Relaxed point defects in Hf5NbC5 (C2/m)

Each is one defect in a periodic cell, named by the atoms that it adds and removes. Nearby atoms may have rearranged, and its site needn't be the most stable one. Unless it was free, the lattice is the bulk crystal's, which may come from another functional.

One C vacancy (C29Hf30Nb6), relaxed in r2SCAN:
65
Lattice="-3.0702 6.8962 -6.1923 -3.0702 -6.8962 -6.1923 -4.1344 0 12.3795" pbc="T T T"
C -5.119 0 -10.309
Hf -5.116 -2.288 -10.242
Hf -5.116 2.288 -10.242
C -4.097 -2.291 -8.26
C -4.097 2.291 -8.26
Hf -6.065 -2.373 -7.241
Hf -6.065 2.373 -7.241
Hf -3.084 -2.292 -6.195
Hf -3.084 2.292 -6.195
C -5.124 -2.274 -5.17
C -5.124 2.274 -5.17
Hf -5.176 0 -5.048
Hf -7.17 -2.299 -4.064
C -2.048 -2.301 -4.123
C -7.186 0 -4.124
Hf -2.031 0 -4.053
Hf -7.17 2.299 -4.064
C -2.048 2.301 -4.123
C -4.096 -4.62 -3.082
Nb -4.104 -2.304 -3.098
Nb -9.238 0 -3.083
C -4.107 0 -3.107
Nb -4.104 2.304 -3.098
C -4.096 4.62 -3.082
C -6.159 -2.303 -2.062
Hf -6.167 0 -2.127
C -6.159 2.303 -2.062
Hf -8.12 -2.303 -1.066
Hf -2.985 0 -1.062
Hf -8.12 2.303 -1.066
C -3.078 -2.318 -1.044
C -8.234 0 -1.04
C -3.078 2.318 -1.044
Hf -5.141 -2.272 0.004
Hf -10.265 0 -0.025
Hf -5.141 2.272 0.004
C -7.18 -2.305 1.034
Hf -7.291 0 1.05
C -7.18 2.305 1.034
Hf -2.153 -2.307 1.066
C -2.026 0 1.052
Hf -2.153 2.307 1.066
C -4.122 -2.299 2.069
Hf -4.129 0 2.133
C -4.122 2.299 2.069
Nb -1.098 0 2.967
C -6.169 -4.597 3.091
Nb -6.164 -2.309 3.091
C -6.193 0 3.099
Nb -6.164 2.309 3.091
C -6.169 4.597 3.091
Hf -8.164 0 4.038
Hf -3.085 -2.291 4.057
C -3.072 0 4.132
Hf -3.085 2.291 4.057
Hf -5.052 0 5.122
C -5.164 -2.294 5.154
C -5.164 2.294 5.154
Hf -2.116 0 6.235
C -4.084 0 7.22
Hf -4.226 -2.308 7.252
Hf -4.226 2.308 7.252
Hf -5.159 -2.303 10.246
Hf -5.159 2.303 10.246
C -5.157 0 10.307
